Relaxed point defects in AuBaYSe3 (Cmcm)

Each is one defect in a periodic cell, named by the atoms that it adds and removes. Nearby atoms may have rearranged, and its site needn't be the most stable one. Unless it was free, the lattice is the bulk crystal's, which may come from another functional.

One Se vacancy (Au10Ba10Se29Y10), relaxed in HSE06:
59
Lattice="0 0 10.7271 -10.5816 -7.102 0 10.5816 -7.102 0" pbc="T T T"
Se 0 -9.042 0.544
Se -4.204 -9.036 0.561
Se 4.204 -9.036 0.561
Se -2.14 -1.888 0.637
Se 2.14 -1.888 0.637
Ba -2.097 -10.562 2.682
Ba 2.097 -10.562 2.682
Au 0 -7.554 2.682
Au -4.459 -7.54 2.682
Au 4.459 -7.54 2.682
Au -9.231 -7.084 2.682
Au 9.231 -7.084 2.682
Se -6.595 -6.038 2.682
Se -2.164 -6.012 2.682
Se 2.164 -6.012 2.682
Se 6.595 -6.038 2.682
Ba -4.266 -3.558 2.682
Ba 4.266 -3.558 2.682
Ba 0 -3.449 2.682
Se -2.14 -1.888 4.727
Se 2.14 -1.888 4.727
Se -4.204 -9.036 4.803
Se 0 -9.042 4.819
Se 4.204 -9.036 4.803
Y -6.379 -7.133 5.365
Y -2.121 -7.091 5.368
Y 2.121 -7.091 5.368
Y 6.379 -7.133 5.365
Y 0 -0.072 5.433
Se -2.081 -12.284 5.892
Se 2.081 -12.284 5.892
Se -4.257 -5.173 5.884
Se 0 -5.171 5.894
Se 4.257 -5.173 5.884
Ba -4.228 -10.701 8.045
Ba 0 -10.686 8.045
Ba 4.228 -10.701 8.045
Se -6.359 -8.226 8.045
Se -2.128 -8.218 8.045
Se 2.128 -8.218 8.045
Se 6.359 -8.226 8.045
Au -8.49 -6.604 8.045
Au -4.251 -6.596 8.045
Au 0 -6.605 8.045
Au 4.251 -6.596 8.045
Au 8.49 -6.604 8.045
Ba -2.128 -3.593 8.045
Ba 2.128 -3.593 8.045
Se 0 -1.178 8.045
Se -2.081 -12.284 10.199
Se 2.081 -12.284 10.199
Se -4.257 -5.173 10.207
Se 0 -5.171 10.197
Se 4.257 -5.173 10.207
Y -6.379 -7.133 10.725
Y -2.121 -7.091 10.722
Y 2.121 -7.091 10.722
Y 6.379 -7.133 10.725
Y 0 -0.072 10.657
